Relaxed structures: I41/amd Sn(101) on P6/mmm La10Si8O3(10-10)

8 cells of Sn(101) on 3 of La10Si8O3(10-10), with [010] along [1-213]; the film is strained by +2.5% and −3.8% in the plane and +1.5% along its normal. The learned potential PET-MAD placed the film on the substrate, for up to three pairs of terminations. DFT then relaxed up to 6 Å on each side of the interface, with the rest of the substrate held and the rest of the film rigid, and the same atoms of each slab alone.

The interface (La60O18Si48Sn80), relaxed in r2SCAN+rVV10:
206
Lattice="4.6626 10.943 0 -13.9877 0 0 0 0 46.08" pbc="T T F"
La -6.989 8.602 7.031
La -2.327 8.602 7.031
La 2.336 8.602 7.031
O -9.319 8.011 7.203
O -4.657 8.011 7.203
O 0.006 8.011 7.203
La -9.319 5.757 7.811
La -4.657 5.757 7.811
La 0.006 5.757 7.811
Si -11.665 0.007 8.726
Si -7.002 0.007 8.726
Si -2.34 0.007 8.726
Si -11.654 4.306 9.435
Si -6.992 4.306 9.435
Si -2.329 4.306 9.435
La -9.326 1.981 9.604
La -4.663 1.981 9.604
La -0.001 1.981 9.604
Si -6.988 6.714 9.568
Si -2.326 6.714 9.568
Si 2.337 6.714 9.568
La -9.323 8.977 9.756
La -4.661 8.977 9.756
La 0.002 8.977 9.756
Si -11.656 3.156 11.57
Si -6.994 3.156 11.57
Si -2.331 3.156 11.57
La -9.324 5.479 11.627
La -4.662 5.479 11.627
La 0.001 5.479 11.627
La -11.659 0.04 11.745
La -6.997 0.04 11.745
La -2.334 0.04 11.745
Si -6.993 7.87 11.675
Si -2.33 7.87 11.675
Si 2.333 7.87 11.675
O -9.326 0.056 11.759
O -4.663 0.056 11.759
O -0.001 0.056 11.759
La -9.325 2.023 13.633
La -4.663 2.023 13.633
La 0 2.023 13.633
La -9.325 8.92 13.633
La -4.663 8.92 13.633
La 0 8.92 13.633
Si -11.656 4.281 13.704
Si -6.994 4.281 13.704
Si -2.331 4.281 13.704
Si -6.994 6.662 13.704
Si -2.331 6.662 13.704
Si 2.331 6.662 13.704
Si -11.656 0 14.801
Si -6.994 0 14.801
Si -2.331 0 14.801
La -9.325 5.471 15.623
La -4.663 5.471 15.623
La 0 5.471 15.623
La -11.656 2.736 16.38
O -9.325 2.736 16.38
La -6.994 2.736 16.38
O -4.663 2.736 16.38
La -2.331 2.736 16.38
O 0 2.736 16.38
O -9.325 8.207 16.38
La -6.994 8.207 16.38
O -4.663 8.207 16.38
La -2.331 8.207 16.38
O 0 8.207 16.38
La 2.331 8.207 16.38
La -9.325 0 17.137
La -4.663 0 17.137
La 0 0 17.137
Si -6.994 5.471 17.96
Si -2.331 5.471 17.96
Si 2.331 5.471 17.96
Si -11.656 1.19 19.057
Si -6.994 1.19 19.057
Si -2.331 1.19 19.057
La -9.325 3.448 19.128
La -4.663 3.448 19.128
La 0 3.448 19.128
La -9.325 7.495 19.128
La -4.663 7.495 19.128
La 0 7.495 19.128
Si -6.994 9.752 19.057
Si -2.331 9.752 19.057
Si 2.331 9.752 19.057
O -4.654 5.38 20.63
O -0.006 5.401 20.635
O -9.335 5.379 20.673
Si -11.664 2.398 21.081
Si -6.994 2.396 21.086
Si -2.332 2.388 21.102
La -6.988 5.531 21.067
La -2.334 5.52 21.095
La 2.318 5.521 21.126
La -9.322 0.019 21.162
La -4.675 0.019 21.175
La 0.004 0.021 21.175
Si -6.994 8.608 21.201
Si -2.335 8.61 21.2
Si 2.341 8.587 21.182
Si -11.648 1.257 23.144
Si -6.984 1.25 23.149
La -9.316 3.494 23.073
La -4.681 3.473 23.114
Si -2.317 1.272 23.203
La -0.007 3.482 23.153
Si 2.319 9.865 23.184
Si -6.983 9.831 23.265
Si -2.347 9.825 23.271
La -9.265 7.624 23.538
La -4.682 7.647 23.577
La -0.044 7.644 23.578
Si -6.989 5.5 23.979
Si -2.359 5.522 24.035
Si 2.293 5.536 24.056
La -9.322 0.336 25.016
La -4.695 0.325 25.114
La 0.094 0.339 25.096
O -9.306 2.721 25.256
O -4.686 2.712 25.302
O 0.017 2.692 25.299
Sn 2.5 8.912 25.747
La -2.392 3.131 26.135
La -11.565 3.154 26.084
La -7.017 3.164 26.128
Sn -6.919 6.584 26.347
Sn -2.568 6.476 26.466
Sn 1.791 6.276 26.657
Sn -0.512 8.494 26.942
Sn -4.664 8.552 26.942
Sn -8.87 8.598 27.487
Sn -2.465 10.804 27.477
Sn -6.848 10.899 27.565
Sn -9.423 5.521 27.703
Sn -2.286 0.098 27.787
Sn -4.818 4.984 28.117
Sn 0.194 1.825 28.293
Sn -0.527 4.818 28.288
Sn -9.296 2.062 28.413
Sn -4.739 1.764 28.466
Sn -4.819 7.624 29.748
Sn -0.426 8.433 29.856
Sn -2.766 3.491 30.12
Sn 3.566 9.831 30.26
Sn -3.158 10.069 30.388
Sn -10.731 0.161 30.51
Sn -7.078 2.034 30.478
Sn -8.811 5.813 30.503
Sn 1.171 4.591 30.58
Sn -7.609 8.521 30.64
Sn -10.269 3.233 30.943
Sn -6.053 4.789 30.858
Sn -2.252 6.371 30.89
Sn 2.066 7.372 30.942
Sn -4.509 0.191 30.961
Sn -0.407 1.779 31.048
Sn -12.438 1.054 33.173
Sn -8.358 2.422 33.173
Sn -4.279 3.79 33.173
Sn -0.199 5.158 33.173
Sn -10.107 6.526 33.173
Sn -6.027 7.894 33.173
Sn -1.948 9.262 33.173
Sn 2.132 10.63 33.173
Sn -5.658 1.15 33.697
Sn -1.579 2.517 33.697
Sn -11.486 3.885 33.697
Sn -7.407 5.253 33.697
Sn -3.327 6.621 33.697
Sn 0.753 7.989 33.697
Sn -9.155 9.357 33.697
Sn -5.075 10.725 33.697
Sn -3.948 0.361 36.181
Sn 0.132 1.729 36.181
Sn -9.776 3.097 36.181
Sn -5.696 4.465 36.181
Sn -1.617 5.832 36.181
Sn 2.463 7.2 36.181
Sn -7.445 8.568 36.181
Sn -3.365 9.936 36.181
Sn -11.103 0.435 36.412
Sn -7.024 1.803 36.412
Sn -2.944 3.171 36.412
Sn 1.136 4.539 36.412
Sn -8.772 5.907 36.412
Sn -4.692 7.275 36.412
Sn -0.613 8.642 36.412
Sn 3.467 10.01 36.412
Sn -5.404 1.041 38.886
Sn -1.325 2.409 38.886
Sn -11.233 3.777 38.886
Sn -7.153 5.145 38.886
Sn -3.073 6.513 38.886
Sn 1.007 7.88 38.886
Sn -8.901 9.248 38.886
Sn -4.822 10.616 38.886
Sn -12.505 1.088 39.109
Sn -8.426 2.456 39.109
Sn -4.346 3.823 39.109
Sn -0.266 5.191 39.109
Sn -10.174 6.559 39.109
Sn -6.094 7.927 39.109
Sn -2.015 9.295 39.109
Sn 2.065 10.663 39.109

The strained slab of I41/amd Sn(101) alone (Sn80), relaxed in r2SCAN+rVV10:
80
Lattice="4.6626 10.943 0 -13.9877 0 0 0 0 25.6" pbc="T T F"
Sn -5.558 1.115 7.196
Sn -1.478 2.482 7.195
Sn -11.385 3.85 7.195
Sn -7.306 5.219 7.196
Sn -3.225 6.585 7.198
Sn 0.853 7.954 7.195
Sn -9.055 9.322 7.195
Sn -4.973 10.689 7.197
Sn -12.677 1.169 7.397
Sn -8.596 2.536 7.393
Sn -4.517 3.904 7.394
Sn -0.437 5.272 7.397
Sn -10.345 6.64 7.397
Sn -6.266 8.009 7.395
Sn -2.185 9.375 7.393
Sn 1.894 10.744 7.397
Sn -11.076 0.42 9.843
Sn -6.997 1.791 9.842
Sn -2.916 3.158 9.841
Sn 1.164 4.525 9.843
Sn -8.745 5.892 9.844
Sn -4.665 7.262 9.842
Sn -0.585 8.63 9.841
Sn 3.495 9.997 9.843
Sn -4.231 0.478 10.043
Sn -0.152 1.846 10.042
Sn -10.059 3.212 10.04
Sn -5.978 4.582 10.041
Sn -1.9 5.95 10.043
Sn 2.18 7.317 10.042
Sn -7.728 8.684 10.041
Sn -3.647 10.053 10.041
Sn -12.458 1.073 12.531
Sn -8.378 2.441 12.531
Sn -4.298 3.809 12.531
Sn -0.218 5.177 12.531
Sn -10.126 6.545 12.531
Sn -6.047 7.913 12.531
Sn -1.967 9.28 12.531
Sn 2.113 10.648 12.531
Sn -5.678 1.168 13.055
Sn -1.598 2.536 13.055
Sn -11.506 3.904 13.055
Sn -7.426 5.272 13.055
Sn -3.346 6.64 13.055
Sn 0.733 8.008 13.055
Sn -9.175 9.376 13.055
Sn -5.095 10.743 13.055
Sn -3.967 0.38 15.54
Sn 0.112 1.748 15.54
Sn -9.795 3.115 15.54
Sn -5.716 4.483 15.54
Sn -1.636 5.851 15.54
Sn 2.444 7.219 15.54
Sn -7.464 8.587 15.54
Sn -3.385 9.955 15.54
Sn -11.123 0.454 15.771
Sn -7.043 1.822 15.771
Sn -2.963 3.19 15.771
Sn 1.117 4.558 15.771
Sn -8.791 5.925 15.771
Sn -4.712 7.293 15.771
Sn -0.632 8.661 15.771
Sn 3.448 10.029 15.771
Sn -5.424 1.06 18.244
Sn -1.344 2.428 18.244
Sn -11.252 3.795 18.244
Sn -7.172 5.163 18.244
Sn -3.093 6.531 18.244
Sn 0.987 7.899 18.244
Sn -8.921 9.267 18.244
Sn -4.841 10.635 18.244
Sn -12.525 1.106 18.467
Sn -8.445 2.474 18.467
Sn -4.365 3.842 18.467
Sn -0.286 5.21 18.467
Sn -10.194 6.578 18.467
Sn -6.114 7.946 18.467
Sn -2.034 9.314 18.467
Sn 2.046 10.681 18.467

The interface (La60O18Si48Sn80), relaxed in r2SCAN+rVV10:
206
Lattice="4.6626 10.943 0 -13.9877 0 0 0 0 44.8" pbc="T T F"
La -6.994 5.473 6.856
La -2.331 5.473 6.856
La 2.332 5.473 6.856
Si -11.659 2.28 6.975
Si -6.997 2.28 6.975
Si -2.334 2.28 6.975
Si -6.995 8.652 6.969
Si -2.332 8.652 6.969
Si 2.33 8.652 6.969
La -9.326 0.001 7.082
La -4.663 0.001 7.082
La -0.001 0.001 7.082
O -9.331 5.468 7.433
O -4.669 5.468 7.433
O -0.006 5.468 7.433
La -9.323 3.479 8.903
La -4.661 3.479 8.903
La 0.002 3.479 8.903
La -9.326 7.466 8.909
La -4.663 7.466 8.909
La -0.001 7.466 8.909
Si -11.656 1.182 9.031
Si -6.993 1.182 9.031
Si -2.331 1.182 9.031
Si -6.995 9.749 9.024
Si -2.333 9.749 9.024
Si 2.33 9.749 9.024
Si -6.999 5.471 10.106
Si -2.336 5.471 10.106
Si 2.326 5.471 10.106
La -4.664 10.942 10.96
La -0.001 10.942 10.96
La 4.662 10.942 10.96
La -11.656 2.736 11.716
O -9.325 2.736 11.716
La -6.994 2.736 11.716
O -4.663 2.736 11.716
La -2.331 2.736 11.716
O 0 2.736 11.716
O -9.325 8.207 11.716
La -6.994 8.207 11.716
O -4.663 8.207 11.716
La -2.331 8.207 11.716
O 0 8.207 11.716
La 2.331 8.207 11.716
La -9.325 5.471 12.473
La -4.663 5.471 12.473
La 0 5.471 12.473
Si -11.656 0 13.296
Si -6.994 0 13.296
Si -2.331 0 13.296
Si -11.656 4.281 14.393
Si -6.994 4.281 14.393
Si -2.331 4.281 14.393
Si -6.994 6.662 14.393
Si -2.331 6.662 14.393
Si 2.331 6.662 14.393
La -9.325 2.023 14.464
La -4.663 2.023 14.464
La 0 2.023 14.464
La -9.325 8.92 14.464
La -4.663 8.92 14.464
La 0 8.92 14.464
La -11.656 0 16.455
O -9.325 0 16.455
La -6.994 0 16.455
O -4.663 0 16.455
La -2.331 0 16.455
O 0 0 16.455
Si -11.656 3.091 16.455
Si -6.994 3.091 16.455
Si -2.331 3.091 16.455
La -9.325 5.471 16.455
La -4.663 5.471 16.455
La 0 5.471 16.455
Si -6.994 7.852 16.455
Si -2.331 7.852 16.455
Si 2.331 7.852 16.455
La -9.325 2.023 18.445
La -4.663 2.023 18.445
La 0 2.023 18.445
La -9.325 8.92 18.445
La -4.663 8.92 18.445
La 0 8.92 18.445
Si -11.656 4.281 18.517
Si -6.994 4.281 18.517
Si -2.331 4.281 18.517
Si -6.994 6.662 18.517
Si -2.331 6.662 18.517
Si 2.331 6.662 18.517
Si -7.013 0.004 19.58
Si -2.312 0.004 19.588
Si -6.992 10.925 19.587
La 0.025 5.434 20.384
La -9.348 5.475 20.404
La -4.664 5.468 20.42
O -0.014 8.385 20.845
O -4.653 2.667 20.94
O 0.024 2.719 20.871
O -9.329 2.675 20.97
O -9.351 8.162 20.968
O -4.645 8.282 20.967
La -6.994 2.797 21.231
La -2.311 2.848 21.223
La -6.993 8.111 21.217
La 2.278 8.111 21.25
La -11.646 2.774 21.272
La -2.304 8.098 21.269
La -4.668 0.009 21.882
La -9.324 10.914 21.888
La -4.65 10.885 21.928
Si 2.294 5.445 22.871
Si -6.967 5.453 22.891
Si -2.324 5.47 22.958
Si -2.25 1.21 23.684
Si 2.348 9.782 23.731
Si -7.002 1.174 23.784
Si -7.114 9.667 23.775
Si -2.321 9.734 23.79
Si -11.695 1.107 23.854
La -9.468 7.502 23.98
La -4.615 3.294 24.1
La 0.102 3.41 24.121
La -4.702 7.623 24.14
La -9.301 3.398 24.153
La -0.004 7.62 24.389
Sn -4.907 0.07 25.43
Sn -4.9 10.914 25.496
Sn -6.768 5.261 25.647
Sn -2.548 5.649 25.696
Sn -1.747 1.86 26.326
Sn -7.979 8.95 26.404
Sn 2.981 9.866 26.403
Sn -7.252 2.129 26.453
Sn -12.597 0.94 26.6
Sn -2.363 8.79 26.596
Sn -11.342 3.584 26.652
Sn -9.416 5.869 26.777
Sn 0.006 4.949 26.926
Sn 1.884 7.234 27.006
Sn -4.159 3.498 27.258
Sn -5.406 7.594 27.281
Sn -0.257 8.278 29.036
Sn -5.83 10.936 29.011
Sn -6.356 1.264 29.229
Sn -8.181 5.453 29.308
Sn -9.927 9.489 29.321
Sn -2.187 2.555 29.393
Sn -11.956 3.914 29.504
Sn -1.15 5.396 29.529
Sn -3.844 6.604 29.533
Sn 0.504 1.32 29.593
Sn -9.258 2.647 29.561
Sn -7.2 8.284 29.62
Sn -3.177 9.606 29.579
Sn -3.698 0.01 29.676
Sn -5.545 4.146 29.762
Sn 2.587 6.9 29.817
Sn -11.838 0.566 32.004
Sn -7.758 1.933 32.004
Sn -3.679 3.301 32.004
Sn 0.401 4.669 32.004
Sn -9.507 6.037 32.004
Sn -5.427 7.405 32.004
Sn -1.347 8.773 32.004
Sn 2.732 10.141 32.004
Sn -5.058 0.661 32.529
Sn -0.978 2.029 32.529
Sn -10.886 3.396 32.529
Sn -6.806 4.764 32.529
Sn -2.727 6.132 32.529
Sn 1.353 7.5 32.529
Sn -8.555 8.868 32.529
Sn -4.475 10.236 32.529
Sn -13.256 1.24 35.013
Sn -9.176 2.608 35.013
Sn -5.096 3.976 35.013
Sn -1.016 5.343 35.013
Sn -10.924 6.711 35.013
Sn -6.845 8.079 35.013
Sn -2.765 9.447 35.013
Sn 1.315 10.815 35.013
Sn -6.423 1.314 35.244
Sn -2.344 2.682 35.244
Sn -12.252 4.05 35.244
Sn -8.172 5.418 35.244
Sn -4.092 6.786 35.244
Sn -0.012 8.153 35.244
Sn -9.92 9.521 35.244
Sn -5.841 10.889 35.244
Sn -4.804 0.552 37.718
Sn -0.725 1.92 37.718
Sn -10.632 3.288 37.718
Sn -6.553 4.656 37.718
Sn -2.473 6.024 37.718
Sn 1.607 7.391 37.718
Sn -8.301 8.759 37.718
Sn -4.221 10.127 37.718
Sn -11.905 0.599 37.94
Sn -7.826 1.967 37.94
Sn -3.746 3.334 37.94
Sn 0.334 4.702 37.94
Sn -9.574 6.07 37.94
Sn -5.494 7.438 37.94
Sn -1.415 8.806 37.94
Sn 2.665 10.174 37.94

The interface (La60O18Si48Sn80), relaxed in r2SCAN+rVV10:
206
Lattice="4.6626 10.943 0 -13.9877 0 0 0 0 44.8" pbc="T T F"
Si -11.664 1.174 6.918
Si -7.001 1.174 6.918
Si -2.339 1.174 6.918
Si -6.999 9.74 6.9
Si -2.336 9.74 6.9
Si 2.327 9.74 6.9
La -9.328 3.403 6.969
La -4.665 3.403 6.969
La -0.003 3.403 6.969
La -9.319 7.531 6.956
La -4.656 7.531 6.956
La 0.006 7.531 6.956
Si -7.005 5.46 7.81
Si -2.343 5.46 7.81
Si 2.32 5.46 7.81
La -4.666 10.933 8.592
La -0.004 10.933 8.592
La 4.659 10.933 8.592
O -9.329 2.969 9.311
O -4.667 2.969 9.311
O -0.004 2.969 9.311
O -9.325 7.975 9.297
O -4.663 7.975 9.297
O 0 7.975 9.297
La -11.663 2.675 9.592
La -7.001 2.675 9.592
La -2.338 2.675 9.592
La -6.996 8.261 9.588
La -2.333 8.261 9.588
La 2.329 8.261 9.588
La -9.327 5.471 10.27
La -4.664 5.471 10.27
La -0.002 5.471 10.27
Si -7.002 10.94 11.143
Si -2.339 10.94 11.143
Si 2.323 10.94 11.143
Si -11.656 4.281 12.236
Si -6.994 4.281 12.236
Si -2.331 4.281 12.236
Si -6.994 6.662 12.236
Si -2.331 6.662 12.236
Si 2.331 6.662 12.236
La -9.325 2.023 12.307
La -4.663 2.023 12.307
La 0 2.023 12.307
La -9.325 8.92 12.307
La -4.663 8.92 12.307
La 0 8.92 12.307
La -11.656 0 14.298
O -9.325 0 14.298
La -6.994 0 14.298
O -4.663 0 14.298
La -2.331 0 14.298
O 0 0 14.298
Si -11.656 3.091 14.298
Si -6.994 3.091 14.298
Si -2.331 3.091 14.298
La -9.325 5.471 14.298
La -4.663 5.471 14.298
La 0 5.471 14.298
Si -6.994 7.852 14.298
Si -2.331 7.852 14.298
Si 2.331 7.852 14.298
La -9.325 2.023 16.288
La -4.663 2.023 16.288
La 0 2.023 16.288
La -9.325 8.92 16.288
La -4.663 8.92 16.288
La 0 8.92 16.288
Si -11.656 4.281 16.36
Si -6.994 4.281 16.36
Si -2.331 4.281 16.36
Si -6.994 6.662 16.36
Si -2.331 6.662 16.36
Si 2.331 6.662 16.36
Si -11.656 0 17.457
Si -6.994 0 17.457
Si -2.331 0 17.457
La -9.325 5.471 18.279
La -4.663 5.471 18.279
La 0 5.471 18.279
La -11.656 2.736 19.036
O -9.325 2.736 19.036
La -6.994 2.736 19.036
O -4.663 2.736 19.036
La -2.331 2.736 19.036
O 0 2.736 19.036
O -9.325 8.207 19.036
La -6.994 8.207 19.036
O -4.663 8.207 19.036
La -2.331 8.207 19.036
O 0 8.207 19.036
La 2.331 8.207 19.036
La -0.003 0.007 19.81
La -4.666 10.929 19.826
La -0.007 10.941 19.799
Si -11.651 5.466 20.546
Si -6.993 5.479 20.559
Si -2.33 5.478 20.586
Si -11.67 1.169 21.719
Si -7.02 1.166 21.711
Si -2.343 1.196 21.712
Si -2.34 9.754 21.715
Si 2.334 9.779 21.718
La -9.326 7.373 21.815
Si -7.004 9.76 21.754
La -9.31 3.536 21.856
La -4.652 3.559 21.862
La -0.002 3.556 21.87
La -4.654 7.4 21.871
La 0.002 7.389 21.867
O -9.323 5.462 23.163
O -4.659 5.5 23.242
O 0.028 5.468 23.242
La -4.682 0.006 23.692
La -0.038 0.138 23.713
Si -11.609 2.397 23.716
Si -6.917 2.379 23.744
Si -2.36 2.352 23.784
Si -7.116 8.581 23.807
Si -2.361 8.585 23.764
Si 2.333 8.568 23.759
La -4.669 10.899 23.785
La -11.631 5.481 24.132
La -6.948 5.48 24.128
La -2.312 5.478 24.182
Sn -9.44 8.066 25.341
Sn -8.814 2.997 25.659
Sn -2.707 0.903 26.202
Sn -1.936 9.773 26.22
Sn -12.211 1.738 26.251
Sn -5.861 1.872 26.33
Sn -6.083 8.586 26.339
Sn 1.028 8.836 26.252
Sn -4.413 4.486 26.713
Sn 0.013 6.036 26.775
Sn -1.52 3.439 26.932
Sn -3.448 7.379 26.91
Sn -9.61 0.444 27.05
Sn -9.435 10.46 27.054
Sn -11.346 4.43 27.202
Sn -7.686 5.991 27.226
Sn 2.333 8.208 29.012
Sn -7.429 9.353 29.073
Sn -3.979 1.183 29.15
Sn -1.643 6.673 29.247
Sn -6.888 2.49 29.267
Sn 0.145 2.583 29.314
Sn -5.702 5.256 29.316
Sn -3.296 10.669 29.424
Sn -9.594 3.791 29.467
Sn -2.997 4.002 29.544
Sn -0.582 9.448 29.524
Sn -11.17 1.238 29.64
Sn 1.113 5.45 29.622
Sn -4.744 8.086 29.626
Sn -9.028 6.863 29.674
Sn 3.331 10.939 29.76
Sn -9.438 0.455 31.976
Sn -5.359 1.823 31.976
Sn -1.279 3.191 31.976
Sn -11.187 4.559 31.976
Sn -7.107 5.927 31.976
Sn -3.028 7.295 31.976
Sn 1.052 8.662 31.976
Sn -8.856 10.03 31.976
Sn -2.659 0.55 32.5
Sn -12.566 1.918 32.5
Sn -8.487 3.286 32.5
Sn -4.407 4.654 32.5
Sn -0.327 6.022 32.5
Sn -10.235 7.39 32.5
Sn -6.155 8.758 32.5
Sn -2.076 10.125 32.5
Sn -10.856 1.129 34.984
Sn -6.776 2.497 34.984
Sn -2.697 3.865 34.984
Sn 1.383 5.233 34.984
Sn -8.525 6.601 34.984
Sn -4.445 7.969 34.984
Sn -0.365 9.337 34.984
Sn 3.714 10.705 34.984
Sn -4.024 1.204 35.215
Sn 0.056 2.572 35.215
Sn -9.852 3.94 35.215
Sn -5.772 5.307 35.215
Sn -1.692 6.675 35.215
Sn 2.387 8.043 35.215
Sn -7.521 9.411 35.215
Sn -3.441 10.779 35.215
Sn -2.405 0.442 37.689
Sn -12.313 1.81 37.689
Sn -8.233 3.178 37.689
Sn -4.153 4.545 37.689
Sn -0.073 5.913 37.689
Sn -9.981 7.281 37.689
Sn -5.902 8.649 37.689
Sn -1.822 10.017 37.689
Sn -9.506 0.488 37.912
Sn -5.426 1.856 37.912
Sn -1.346 3.224 37.912
Sn -11.254 4.592 37.912
Sn -7.174 5.96 37.912
Sn -3.095 7.328 37.912
Sn 0.985 8.696 37.912
Sn -8.923 10.064 37.912
